Relaxed surfaces of La8Al2O3Sb2Ba2 (P4/mmm)

Miller indices refer to the conventional cell with roughly a = 5.0 Å, c = 38.0 Å. A slab's termination, or an adsorbate's site, needn't be the most stable one. Unless it was free, the lattice is the bulk crystal's, which may come from another functional.

A (001) slab with AlLa3O beyond the crystal's formula (Al7Ba6La27O10Sb6), relaxed in r2SCAN+rVV10:
56
Lattice="5.0138 0 0 0 5.0138 0 0 0 74.8587" pbc="T T F"
Ba 0 0 8.004
Sb 2.507 2.507 8.625
O 0 0 10.834
La 2.507 0 11.022
La 0 2.507 11.022
Al 2.507 2.507 13.44
La 0 0 13.482
La 2.507 0 15.945
La 0 2.507 15.945
O 0 0 15.979
La 0 0 18.468
Al 2.507 2.507 18.471
O 0 0 20.955
La 2.507 0 20.99
La 0 2.507 20.99
La 0 0 23.45
Al 2.507 2.507 23.512
La 2.507 0 25.931
La 0 2.507 25.931
O 0 0 26.058
Sb 2.507 2.507 28.33
Ba 0 0 29.027
Ba 2.507 2.507 31.922
Sb 0 0 32.608
O 2.507 2.507 34.838
La 2.507 0 34.99
La 0 2.507 34.99
Al 0 0 37.429
La 2.507 2.507 37.429
La 2.507 0 39.869
La 0 2.507 39.869
O 2.507 2.507 40.021
Sb 0 0 42.251
Ba 2.507 2.507 42.936
Ba 0 0 45.832
Sb 2.507 2.507 46.529
O 0 0 48.801
La 2.507 0 48.928
La 0 2.507 48.928
Al 2.507 2.507 51.346
La 0 0 51.409
O 0 0 53.903
La 2.507 0 53.869
La 0 2.507 53.869
La 0 0 56.391
Al 2.507 2.507 56.387
O 0 0 58.879
La 2.507 0 58.913
La 0 2.507 58.913
La 0 0 61.377
Al 2.507 2.507 61.418
La 2.507 0 63.836
La 0 2.507 63.836
O 0 0 64.024
Sb 2.507 2.507 66.233
Ba 0 0 66.855

A (001) slab with Al3La11O4 beyond the crystal's formula (Al7Ba4La27O10Sb4), relaxed in r2SCAN+rVV10:
52
Lattice="5.0138 0 0 0 5.0138 0 0 0 68.9164" pbc="T T F"
O 0 0 7.925
La 2.507 0 7.982
La 0 2.507 7.982
Al 2.507 2.507 10.349
La 0 0 10.499
O 0 0 12.991
La 2.507 0 12.978
La 0 2.507 12.978
La 0 0 15.486
Al 2.507 2.507 15.468
O 0 0 17.975
La 2.507 0 18.008
La 0 2.507 18.008
La 0 0 20.472
Al 2.507 2.507 20.526
La 2.507 0 22.953
La 0 2.507 22.953
O 0 0 23.08
Sb 2.507 2.507 25.35
Ba 0 0 26.045
Ba 2.507 2.507 28.947
Sb 0 0 29.632
O 2.507 2.507 31.865
La 2.507 0 32.015
La 0 2.507 32.015
Al 0 0 34.458
La 2.507 2.507 34.458
La 2.507 0 36.901
La 0 2.507 36.901
O 2.507 2.507 37.051
Sb 0 0 39.285
Ba 2.507 2.507 39.97
Ba 0 0 42.871
Sb 2.507 2.507 43.566
O 0 0 45.836
La 2.507 0 45.964
La 0 2.507 45.964
La 0 0 48.444
Al 2.507 2.507 48.39
O 0 0 50.942
La 2.507 0 50.909
La 0 2.507 50.909
La 0 0 53.43
Al 2.507 2.507 53.448
O 0 0 55.925
La 2.507 0 55.939
La 0 2.507 55.939
La 0 0 58.417
Al 2.507 2.507 58.567
La 2.507 0 60.935
La 0 2.507 60.935
O 0 0 60.991

A (001) slab with Al4Ba2La14O5 beyond the crystal's formula (Al14Ba12La54O20Sb10), relaxed in r2SCAN+rVV10:
110
Lattice="5.0138 0 0 0 10.0276 0 0 0 74.8587" pbc="T T F"
Ba 0 0.074 8.091
Ba 0 4.94 8.091
Sb 2.507 2.507 8.639
O 0 5.027 10.828
O 0 10.015 10.828
La 0 2.507 11.04
La 0 7.521 11.03
La 2.507 0.001 11.053
La 2.507 5.013 11.053
Al 2.507 2.507 13.419
Al 2.507 7.521 13.403
La 0 0 13.458
La 0 5.014 13.458
La 0 2.507 15.927
La 2.507 5.02 15.933
La 2.507 10.022 15.933
O 0 5.015 15.965
La 0 7.521 15.952
O 0 10.026 15.965
La 0 0.005 18.458
Al 2.507 2.507 18.452
La 0 5.008 18.458
Al 2.507 7.521 18.455
O 0 0 20.944
O 0 5.014 20.944
La 2.507 0 20.979
La 0 2.507 20.979
La 2.507 5.014 20.979
La 0 7.521 20.976
La 0 0.001 23.439
La 0 5.013 23.439
Al 2.507 2.507 23.502
Al 2.507 7.521 23.5
La 2.507 0 25.922
La 0 2.507 25.922
La 2.507 5.014 25.922
La 0 7.521 25.922
O 0 -0.001 26.049
O 0 5.015 26.049
Sb 2.507 2.507 28.322
Sb 2.507 7.521 28.322
Ba 0 5.015 29.02
Ba 0 10.026 29.02
Ba 2.507 2.507 31.92
Ba 2.507 7.521 31.918
Sb 0 0 32.604
Sb 0 5.014 32.604
O 2.507 2.507 34.836
O 2.507 7.521 34.836
La 2.507 0 34.988
La 0 2.507 34.989
La 2.507 5.014 34.988
La 0 7.521 34.988
Al 0 0 37.429
La 2.507 2.507 37.429
Al 0 5.014 37.429
La 2.507 7.521 37.429
La 2.507 0 39.87
La 0 2.507 39.87
La 2.507 5.014 39.87
La 0 7.521 39.871
O 2.507 2.507 40.023
O 2.507 7.521 40.022
Sb 0 0 42.254
Sb 0 5.014 42.254
Ba 2.507 2.507 42.939
Ba 2.507 7.521 42.94
Ba 0 5.015 45.839
Ba 0 10.026 45.839
Sb 2.507 2.507 46.537
Sb 2.507 7.521 46.537
O 0 -0.001 48.81
O 0 5.015 48.81
La 2.507 0 48.937
La 0 2.507 48.937
La 2.507 5.014 48.937
La 0 7.521 48.937
La 0 0.001 51.419
Al 2.507 2.507 51.356
La 0 5.013 51.419
Al 2.507 7.521 51.358
O 0 0 53.914
La 2.507 0 53.879
La 0 2.507 53.88
O 0 5.014 53.914
La 2.507 5.014 53.879
La 0 7.521 53.883
La 0 0.005 56.401
Al 2.507 2.507 56.406
La 0 5.008 56.401
Al 2.507 7.521 56.404
La 0 2.507 58.932
O 0 5.015 58.894
La 2.507 5.02 58.926
La 0 7.521 58.907
O 0 10.026 58.894
La 2.507 10.022 58.926
La 0 0 61.401
Al 2.507 2.507 61.44
La 0 5.014 61.401
Al 2.507 7.521 61.456
La 2.507 0.001 63.805
La 0 2.507 63.818
La 2.507 5.013 63.805
La 0 7.521 63.828
O 0 5.027 64.031
O 0 10.015 64.031
Sb 2.507 2.507 66.22
Ba 0 0.074 66.768
Ba 0 4.94 66.768

A (001) slab with AlBa4La5Sb2O2 beyond the crystal's formula (Al5Ba8La21O8Sb6), relaxed in r2SCAN+rVV10:
48
Lattice="5.0138 0 0 0 5.0138 0 0 0 70.5526" pbc="T T F"
Ba 0 0 8.037
Ba 2.507 2.507 10.807
Sb 0 0 11.493
O 2.507 2.507 13.712
La 2.507 0 13.865
La 0 2.507 13.865
Al 0 0 16.307
La 2.507 2.507 16.301
La 2.507 0 18.744
La 0 2.507 18.744
O 2.507 2.507 18.895
Sb 0 0 21.129
Ba 2.507 2.507 21.816
Ba 0 0 24.713
Sb 2.507 2.507 25.409
O 0 0 27.682
La 2.507 0 27.808
La 0 2.507 27.808
Al 2.507 2.507 30.23
La 0 0 30.291
O 0 0 32.787
La 2.507 0 32.753
La 0 2.507 32.753
La 0 0 35.276
Al 2.507 2.507 35.276
O 0 0 37.765
La 2.507 0 37.8
La 0 2.507 37.8
La 0 0 40.262
Al 2.507 2.507 40.322
La 2.507 0 42.744
La 0 2.507 42.744
O 0 0 42.871
Sb 2.507 2.507 45.144
Ba 0 0 45.84
Ba 2.507 2.507 48.737
Sb 0 0 49.424
O 2.507 2.507 51.658
La 2.507 0 51.809
La 0 2.507 51.809
Al 0 0 54.246
La 2.507 2.507 54.251
La 2.507 0 56.687
La 0 2.507 56.687
O 2.507 2.507 56.84
Sb 0 0 59.06
Ba 2.507 2.507 59.746
Ba 0 0 62.516

A (001) slab with AlBa2La3O beyond the crystal's formula (Al7Ba8La27O10Sb6), relaxed in r2SCAN+rVV10:
58
Lattice="5.0138 0 0 0 5.0138 0 0 0 80.6545" pbc="T T F"
Ba 2.507 2.507 8.045
Ba 0 0 10.802
Sb 2.507 2.507 11.496
O 0 0 13.757
La 2.507 0 13.885
La 0 2.507 13.885
Al 2.507 2.507 16.307
La 0 0 16.36
La 2.507 0 18.824
La 0 2.507 18.824
O 0 0 18.858
La 0 0 21.349
Al 2.507 2.507 21.349
O 0 0 23.838
La 2.507 0 23.872
La 0 2.507 23.872
La 0 0 26.335
Al 2.507 2.507 26.397
La 2.507 0 28.818
La 0 2.507 28.818
O 0 0 28.945
Sb 2.507 2.507 31.218
Ba 0 0 31.915
Ba 2.507 2.507 34.814
Sb 0 0 35.499
O 2.507 2.507 37.734
La 2.507 0 37.884
La 0 2.507 37.884
Al 0 0 40.327
La 2.507 2.507 40.327
La 2.507 0 42.771
La 0 2.507 42.771
O 2.507 2.507 42.92
Sb 0 0 45.155
Ba 2.507 2.507 45.84
Ba 0 0 48.739
Sb 2.507 2.507 49.436
O 0 0 51.71
La 2.507 0 51.836
La 0 2.507 51.836
La 0 0 54.32
Al 2.507 2.507 54.257
O 0 0 56.816
La 2.507 0 56.782
La 0 2.507 56.782
La 0 0 59.306
Al 2.507 2.507 59.305
O 0 0 61.796
La 2.507 0 61.831
La 0 2.507 61.831
La 0 0 64.295
Al 2.507 2.507 64.348
La 2.507 0 66.77
La 0 2.507 66.77
O 0 0 66.897
Sb 2.507 2.507 69.158
Ba 0 0 69.853
Ba 2.507 2.507 72.609

A (001) slab with AlBa2La5Sb2O2 beyond the crystal's formula (Al5Ba6La21O8Sb6), relaxed in r2SCAN+rVV10:
46
Lattice="5.0138 0 0 0 5.0138 0 0 0 64.7568" pbc="T T F"
Ba 2.507 2.507 7.971
Sb 0 0 8.587
O 2.507 2.507 10.769
La 2.507 0 10.97
La 0 2.507 10.97
Al 0 0 13.414
La 2.507 2.507 13.393
La 2.507 0 15.841
La 0 2.507 15.841
O 2.507 2.507 15.989
Sb 0 0 18.227
Ba 2.507 2.507 18.914
Ba 0 0 21.812
Sb 2.507 2.507 22.51
O 0 0 24.784
La 2.507 0 24.91
La 0 2.507 24.91
Al 2.507 2.507 27.333
La 0 0 27.394
O 0 0 29.89
La 2.507 0 29.856
La 0 2.507 29.856
La 0 0 32.378
Al 2.507 2.507 32.378
O 0 0 34.867
La 2.507 0 34.901
La 0 2.507 34.901
La 0 0 37.363
Al 2.507 2.507 37.424
La 2.507 0 39.847
La 0 2.507 39.847
O 0 0 39.973
Sb 2.507 2.507 42.247
Ba 0 0 42.945
Ba 2.507 2.507 45.843
Sb 0 0 46.53
O 2.507 2.507 48.768
La 2.507 0 48.915
La 0 2.507 48.915
Al 0 0 51.343
La 2.507 2.507 51.364
La 2.507 0 53.787
La 0 2.507 53.787
O 2.507 2.507 53.988
Sb 0 0 56.17
Ba 2.507 2.507 56.786
